Relaxed structures from a DFT study of these cases:
- an O vacancy with 2 Al in place of 2 Hf beside it near the interface of amorphous HfO2 on amorphous In2O3
- an O vacancy near the interface of amorphous HfO2 on amorphous In2O3

They can include metastable forms and reference structures, such as a clean host or a free molecule. Learned potentials proposed many of the starting structures, and made any amorphous part.

A periodic cell (Al2Hf38In52O157, charge +1, net moment 1 μB), relaxed in HSE06:
249
Lattice="11 0 0 0 11 0 0 0 26.2338" pbc="T T T"
O 10.882 9.508 0.04
Hf 7.706 8.154 0.246
Hf 5.522 5.548 0.331
O 9.51 7.189 0.293
O 5.811 9.491 0.274
O 0.008 4.538 0.396
O 3.832 6.502 0.537
In 9.854 0.262 0.607
O 1.071 0.847 0.573
In 1.77 5.703 0.624
O 7.759 0.856 0.717
O 2.723 3.686 0.99
O 2.777 9.694 1.138
In 5.749 0.369 1.389
In 0.78 2.905 1.434
In 4.305 8.323 1.439
O 3.791 1.29 1.602
O 6.451 7.188 1.64
O 8.632 9.318 1.73
O 9.923 1.962 1.91
In 10.685 8.336 1.939
In 7.967 2.858 2.023
O 5.555 4.645 2.098
O 1.45 7.232 2.11
In 2.13 0.156 2.481
O 6.129 2.051 2.613
In 4.208 3.082 2.695
O 1.006 4.737 2.906
O 8.305 4.729 2.945
O 0.211 10.172 3.097
O 5.65 10.229 3.239
O 1.368 1.944 3.305
In 6.588 5.889 3.425
O 4.169 7.59 3.41
In 7.457 9.197 3.392
In 10.161 5.316 3.638
In 2.334 6.453 3.809
O 10.04 7.425 3.782
In 10.292 1.422 3.937
O 8.255 2.006 4.094
O 3.486 4.489 4.176
O 7.176 7.538 4.483
O 2.653 10.555 4.54
In 6.348 0.968 4.555
O 4.373 1.983 4.65
In 1.576 3.596 4.672
O 10.439 3.4 4.782
In 4.175 9.04 4.916
O 7.853 10.435 5.002
In 0.761 9.569 5.059
O 2.201 8.032 5.331
O 6.426 4.962 5.395
In 8.314 3.525 5.564
O 1.264 5.565 5.577
O 10.676 0.44 5.712
O 9.218 5.447 5.678
In 8.949 7.477 5.664
In 4.802 3.697 5.803
In 3.199 0.856 6.151
O 6.705 2.33 6.248
O 5.051 10.644 6.23
O 1.821 2.53 6.453
O 10.332 8.865 6.484
O 4.598 7.885 6.678
In 8.965 10.505 6.706
In 10.74 4.915 7.026
In 2.59 6.698 7.015
In 6.009 6.308 7.116
O 4.163 5.183 7.196
O 7.563 7.818 7.19
O 4.217 2.316 7.447
O 9.628 3.066 7.43
In 0.319 1.529 7.535
O 1.881 10.885 7.647
In 5.984 1.317 7.892
In 5.67 9.298 7.923
O 1.536 4.995 8.147
O 7.381 10.7 8.159
O 10.029 6.391 8.343
O 10.111 0.051 8.417
In 2.908 3.548 8.471
O 7.269 5.118 8.577
O 1.642 7.637 8.593
In 0.383 9.25 8.619
In 8.229 7.141 9.105
O 4.684 10.948 9.081
O 5.952 7.655 9.166
In 8.684 3.419 9.334
O 1.476 2.127 9.362
O 6.619 2.335 9.603
In 2.641 0.349 9.659
In 0.629 6.006 9.733
O 9.559 8.809 9.73
O 10.423 4.266 9.978
In 8.619 10.738 10.031
O 4.062 4.125 10.061
In 6.049 4.43 10.124
O 1.396 9.923 10.458
O 9.279 1.735 10.637
In 5.539 0.792 10.908
O 6.559 9.93 11.012
In 0.314 2.803 11.103
O 7.917 7.265 11.233
In 5.654 7.961 11.24
O 7.801 4.195 11.304
O 3.581 1.244 11.375
O 3.556 7.406 11.379
O 1.641 4.695 11.45
O 0.477 7.093 11.487
O 5.709 5.861 11.647
In 3.619 5.356 11.698
In 9.695 8.192 11.848
In 1.967 8.577 11.933
O 8.987 10.207 12.085
In 8.275 2.53 12.432
O 6.705 1.175 12.514
O 0.86 1.447 12.698
In 7.684 5.777 12.71
O 10.207 3.661 12.868
In 0.334 5.432 13.021
In 3.008 2.358 13.062
O 4.354 3.98 13.178
In 7.143 10.231 13.24
O 0.182 8.99 13.304
O 9.552 6.689 13.432
O 5.667 8.708 13.359
In 10.441 10.922 13.359
O 3.105 9.155 13.573
O 9.257 1.521 14.023
O 1.63 3.704 13.997
O 7.216 3.401 14.193
O 6.573 5.932 14.451
O 3.686 1.114 14.602
Hf 0.113 2.618 14.553
O 8.777 9.253 14.69
Al 4.354 8.52 14.755
In 2.241 10.545 14.772
Hf 5.433 4.237 14.859
O 0.927 6.291 14.858
Hf 10.463 7.945 15.146
O 6.956 0.332 15.151
O 0.506 0.569 15.166
O 6.033 8.388 15.464
Hf 7.985 2.166 15.629
O 9.68 3.582 15.667
O 1.169 8.911 15.705
O 3.496 4.252 15.829
Al 2.399 5.717 15.767
O 3.395 7.241 15.814
O 3.866 9.814 16.051
Hf 4.96 0.68 16.203
O 5.865 2.626 16.244
O 9.119 6.45 16.17
Hf 7.089 6.818 16.297
Hf 8.166 10.061 16.496
O 9.244 0.792 16.618
O 0.972 2.558 16.552
O 5.751 5.33 16.677
O 9.918 8.992 16.949
Hf 2.377 8.585 17.242
Hf 9.37 4.736 17.269
Hf 0.198 0.906 17.41
O 1.829 5.245 17.385
O 8.032 3.211 17.483
O 7.319 8.433 17.481
O 6.327 10.881 17.491
O 3.656 1.214 17.583
Hf 2.606 3.306 17.561
O 1.472 10.397 17.887
Hf 6.291 4.02 18.045
O 0.847 7.547 18.112
O 7.65 5.65 18.228
O 4.421 3.499 18.505
O 10.653 4.516 18.723
O 8.569 10.217 18.806
O 1.529 1.737 18.913
O 10.101 1.601 19.016
Hf 10.206 8.653 18.964
O 3.267 9.079 19.069
Hf 6.582 9.71 19.08
Hf 2.958 0.195 19.344
Hf 1.274 5.891 19.337
O 5.856 7.906 19.462
O 2.157 3.956 19.568
O 3.198 6.327 19.626
O 9.018 7.342 19.827
O 4.985 10.752 19.906
Hf 0.259 2.988 20.097
O 6.144 4.509 20.082
Hf 7.155 6.46 20.225
O 10.588 10.048 20.345
Hf 8.975 0.593 20.405
Hf 4.109 3.698 20.494
Hf 4.048 7.763 20.529
O 7.239 1.832 20.577
O 0.449 7.568 20.573
O 3.698 1.736 20.747
O 7.223 10.273 21.023
O 0.311 4.982 21.128
O 2.023 10.752 21.186
O 9.628 2.49 21.312
O 8.468 5.177 21.251
Hf 5.667 0.803 21.521
O 5.476 6.692 21.523
Hf 7.469 3.528 21.819
Hf 9.911 6.59 21.846
Hf 0.892 9.173 21.816
O 1.142 2.528 21.939
O 3.217 4.714 21.955
O 7.829 7.588 22.014
O 5.401 2.88 22.116
O 2.773 8.118 22.056
O 9.293 0.161 22.366
O 10.019 8.563 22.665
O 4.292 10.986 22.732
Hf 2.517 1.116 22.784
Hf 8.045 9.588 22.888
Hf 1.335 4.488 22.967
O 0.696 6.514 23.119
Hf 10.253 1.803 23.247
O 6.477 4.819 23.17
Hf 6.464 6.837 23.389
O 6.801 0.33 23.511
O 8.225 2.78 23.483
Hf 4.449 4.416 23.604
O 6.147 8.868 23.602
O 0.835 0.585 23.697
O 3.044 2.831 23.811
O 9.292 6.276 23.914
O 1.153 9.041 23.887
O 10.782 3.67 23.953
O 4.56 6.454 23.99
Hf 2.61 7.319 24.033
O 2.508 5.237 24.45
Hf 5.027 10.327 24.537
Hf 10.46 7.896 24.722
O 8.556 9.014 24.81
O 3.14 0.463 24.869
O 3.517 8.944 24.924
O 9.406 1.135 24.995
Hf 7.472 1.766 25.087
In 9.447 4.712 25.305
O 6.877 6.583 25.422
O 4.994 3.924 25.502
O 5.51 1.146 25.582
O 1.244 7.304 25.601
Hf 1.805 10.127 25.594
In 3.582 2.269 25.878
O 7.913 3.557 26.163

A periodic cell (Al2Hf38In52O157), relaxed in HSE06:
249
Lattice="11 0 0 0 11 0 0 0 26.2338" pbc="T T T"
O 10.893 9.503 0.04
Hf 7.717 8.138 0.237
Hf 5.532 5.538 0.327
O 9.516 7.184 0.299
O 5.808 9.483 0.282
O 0.003 4.536 0.398
O 3.84 6.488 0.542
In 9.854 0.251 0.608
O 1.072 0.849 0.573
In 1.773 5.696 0.615
O 7.758 0.85 0.719
O 2.72 3.683 0.994
O 2.772 9.696 1.13
In 5.747 0.369 1.388
In 0.775 2.904 1.432
In 4.294 8.321 1.42
O 3.791 1.292 1.603
O 6.469 7.175 1.633
O 8.646 9.326 1.711
O 9.922 1.961 1.903
In 10.699 8.34 1.932
In 7.967 2.862 2.024
O 5.561 4.647 2.103
O 1.464 7.236 2.102
In 2.127 0.163 2.468
O 6.127 2.054 2.607
In 4.204 3.094 2.689
O 1.007 4.752 2.906
O 8.296 4.724 2.99
O 0.216 10.179 3.102
O 5.661 10.232 3.234
O 1.369 1.955 3.305
In 6.58 5.916 3.427
O 4.185 7.6 3.397
In 7.483 9.218 3.379
In 10.165 5.335 3.639
In 2.345 6.466 3.807
O 10.039 7.437 3.771
In 10.294 1.426 3.931
O 8.262 2.009 4.081
O 3.48 4.523 4.171
In 6.35 0.978 4.544
O 7.19 7.567 4.477
O 2.668 10.571 4.526
O 4.365 2.026 4.633
In 1.569 3.617 4.673
O 10.433 3.412 4.761
In 4.204 9.066 4.891
O 7.894 10.457 4.975
In 0.785 9.596 5.07
O 2.22 8.047 5.321
O 6.418 5.02 5.4
In 8.331 3.557 5.532
O 1.259 5.582 5.59
O 10.7 0.469 5.713
O 9.236 5.473 5.692
In 8.954 7.502 5.663
In 4.803 3.743 5.789
In 3.214 0.891 6.128
O 6.704 2.392 6.197
O 5.091 10.701 6.161
O 1.828 2.564 6.455
O 10.345 8.886 6.477
O 4.624 7.935 6.661
In 8.993 10.536 6.695
In 2.592 6.728 7.016
In 10.745 4.949 7.064
In 6.012 6.343 7.134
O 4.163 5.22 7.206
O 7.577 7.856 7.2
O 4.235 2.36 7.424
O 9.642 3.094 7.432
In 0.337 1.56 7.549
O 1.903 10.916 7.607
In 6.012 1.35 7.822
In 5.73 9.331 7.896
O 7.41 10.754 8.093
O 1.553 5.033 8.175
O 10.135 0.074 8.424
O 10.037 6.44 8.364
In 2.926 3.577 8.471
O 7.272 5.158 8.587
O 1.639 7.671 8.583
In 0.371 9.271 8.64
O 4.714 10.963 8.974
In 8.23 7.175 9.126
O 5.936 7.676 9.152
O 1.513 2.147 9.368
In 8.703 3.436 9.352
O 6.651 2.381 9.536
In 2.681 0.341 9.601
In 0.641 6.054 9.762
O 9.563 8.85 9.762
O 10.452 4.293 9.956
O 4.061 4.101 10.103
In 6.05 4.462 10.127
In 8.647 10.775 10.068
O 1.423 9.951 10.436
O 9.306 1.773 10.652
In 5.638 0.817 10.781
O 6.668 10 10.838
In 0.393 2.9 11.13
O 7.885 7.296 11.228
In 5.617 8.005 11.212
O 3.69 1.159 11.281
O 7.793 4.221 11.32
O 3.503 7.416 11.3
O 1.622 4.772 11.519
O 0.427 7.144 11.503
O 5.676 5.883 11.648
In 3.601 5.387 11.716
In 9.647 8.248 11.889
In 1.941 8.604 11.935
O 8.942 10.256 12.168
In 8.301 2.557 12.447
O 6.678 1.229 12.481
In 7.615 5.825 12.733
O 1.191 1.842 12.799
O 10.241 3.706 12.872
In 3.223 2.255 12.965
In 0.26 5.539 13.081
O 4.299 3.987 13.214
O 5.625 8.76 13.194
In 7.021 10.269 13.193
O 0.141 9.004 13.341
O 9.46 6.732 13.443
O 3.099 9.117 13.563
In 10.125 10.743 13.814
O 9.309 1.608 14.038
O 7.198 3.376 14.21
O 1.51 4.219 14.394
O 6.525 5.899 14.487
O 3.749 1.073 14.58
Hf 0.209 2.72 14.553
Al 4.421 8.458 14.717
O 8.753 9.311 14.726
In 2.245 10.529 14.729
Hf 5.419 4.208 14.922
O 0.779 6.472 14.94
O 0.538 0.607 15.124
O 6.948 0.33 15.158
Hf 10.442 7.93 15.23
Al 2.238 5.509 15.613
Hf 8.004 2.185 15.65
O 9.699 3.6 15.685
O 3.303 7.121 15.709
O 5.918 8.31 15.668
O 1.146 8.982 15.716
O 3.549 4.115 15.897
O 3.825 9.78 16.025
Hf 4.964 0.618 16.21
O 9.071 6.5 16.216
O 5.896 2.58 16.292
Hf 6.971 6.866 16.359
O 9.245 0.764 16.587
O 1.007 2.492 16.561
Hf 8.114 10.053 16.558
O 5.732 5.282 16.734
O 9.955 9.105 16.972
Hf 2.386 8.482 17.143
Hf 9.355 4.772 17.267
O 1.786 5.164 17.332
Hf 0.203 0.85 17.415
O 8.056 3.207 17.495
O 6.301 10.795 17.514
O 3.663 1.159 17.59
Hf 2.63 3.258 17.563
O 7.518 8.395 17.632
O 1.472 10.356 17.909
Hf 6.3 3.972 18.08
O 0.795 7.5 18.057
O 7.637 5.606 18.297
O 4.437 3.424 18.545
O 10.63 4.494 18.729
O 8.551 10.272 18.835
O 1.525 1.685 18.934
Hf 10.177 8.628 18.948
O 10.1 1.573 19.013
O 3.251 9.006 19.013
Hf 6.594 9.648 19.113
Hf 2.936 0.122 19.314
Hf 1.259 5.854 19.279
O 5.839 7.839 19.426
O 2.151 3.924 19.567
O 3.185 6.277 19.593
O 9.033 7.298 19.877
O 4.961 10.665 19.93
Hf 0.258 2.96 20.084
O 6.13 4.469 20.126
Hf 7.151 6.422 20.23
O 10.575 10.006 20.341
Hf 8.974 0.583 20.414
Hf 4.097 3.65 20.508
O 0.463 7.535 20.542
Hf 4.025 7.726 20.481
O 7.226 1.803 20.588
O 3.701 1.686 20.76
O 7.211 10.24 21.05
O 0.306 4.957 21.125
O 2.018 10.713 21.19
O 9.63 2.469 21.315
O 8.457 5.147 21.28
Hf 5.646 0.763 21.513
O 5.463 6.686 21.522
Hf 7.447 3.503 21.829
Hf 9.915 6.561 21.825
Hf 0.891 9.127 21.791
O 1.141 2.5 21.939
O 3.215 4.696 21.962
O 7.821 7.572 22.028
O 2.78 8.087 22.039
O 5.389 2.842 22.143
O 9.301 0.137 22.378
O 10.022 8.533 22.656
O 4.292 10.956 22.745
Hf 2.517 1.087 22.777
Hf 8.051 9.563 22.893
Hf 1.334 4.471 22.954
O 0.71 6.504 23.104
Hf 10.259 1.783 23.247
O 6.461 4.798 23.181
Hf 6.443 6.823 23.376
O 6.806 0.308 23.533
O 8.23 2.771 23.494
Hf 4.44 4.393 23.611
O 6.157 8.849 23.634
O 0.844 0.577 23.724
O 3.037 2.808 23.813
O 9.314 6.256 23.919
O 1.155 9.027 23.871
O 10.79 3.649 23.956
O 4.549 6.434 23.998
Hf 2.609 7.302 24.016
O 2.497 5.219 24.453
Hf 5.033 10.314 24.548
Hf 10.464 7.876 24.71
O 8.577 9.005 24.814
O 3.149 0.449 24.874
O 3.514 8.927 24.923
O 9.409 1.126 25.001
Hf 7.472 1.747 25.086
In 9.448 4.684 25.291
O 6.881 6.572 25.414
O 4.985 3.911 25.514
O 5.508 1.14 25.588
O 1.246 7.293 25.594
Hf 1.802 10.118 25.573
In 3.572 2.257 25.879
O 7.909 3.552 26.17
